Relaxed point defects in Ba3HgPo2Te2Na2 (R-3m)

Each is one defect in a periodic cell, named by the atoms that it adds and removes. Nearby atoms may have rearranged, and its site needn't be the most stable one. Unless it was free, the lattice is the bulk crystal's, which may come from another functional.

One Te vacancy (Ba18Hg6Na12Po12Te11), relaxed in r2SCAN+rVV10:
59
Lattice="5.1396 8.9021 0 17.9887 4.451 0 7.7094 7.4184 -16.3788" pbc="T T T"
Ba 7.714 7.416 -16.353
Ba 10.291 11.863 -16.364
Ba 15.412 11.87 -16.368
Ba 17.986 16.325 -16.371
Ba 23.119 16.316 -16.375
Po 10.265 8.893 -14.286
Po 15.416 8.9 -14.344
Po 23.142 13.344 -14.298
Po 12.849 13.369 -14.285
Po 17.992 13.355 -14.343
Po 25.701 17.804 -14.343
Ba 12.859 10.379 -12.288
Ba 17.98 10.386 -12.307
Ba 23.068 10.363 -12.294
Ba 15.484 14.798 -12.298
Ba 20.561 14.839 -12.3
Ba 25.689 14.901 -12.295
Te 12.864 7.412 -10.408
Te 10.277 11.872 -10.419
Te 15.433 11.86 -10.404
Te 20.537 11.868 -10.408
Te 23.12 16.337 -10.406
Na 10.275 8.892 -9.316
Na 15.413 8.901 -9.254
Na 23.132 13.349 -9.315
Na 12.856 13.365 -9.316
Na 20.563 8.903 -9.21
Na 17.986 13.358 -9.231
Hg 5.268 6.009 -8.419
Hg 10.158 6.008 -8.392
Hg 7.71 10.241 -8.426
Hg 12.833 10.395 -8.158
Hg 17.985 10.386 -8.155
Hg 20.573 14.827 -8.152
Na 7.708 7.423 -7.127
Na 12.817 7.389 -7.091
Na 18.033 7.401 -7.082
Na 20.601 11.833 -7.077
Na 10.22 11.903 -7.106
Na 15.422 11.917 -7.087
Te 7.694 4.468 -5.998
Te 10.262 8.907 -5.997
Te 15.417 8.904 -5.962
Te 23.148 13.343 -5.987
Te 20.55 8.901 -5.933
Te 18.007 13.343 -5.944
Ba 5.141 5.938 -4.059
Ba 10.272 5.938 -4.072
Ba 15.432 5.931 -4.057
Ba 7.71 10.38 -4.058
Ba 12.841 10.393 -4.074
Ba 17.99 10.382 -4.04
Po 5.141 2.967 -2.014
Po 7.709 7.417 -2.006
Po 12.847 7.423 -2.026
Po 17.992 7.413 -1.996
Po 15.409 11.873 -2.015
Po 20.566 11.869 -1.999
Ba 12.851 4.459 -0.002
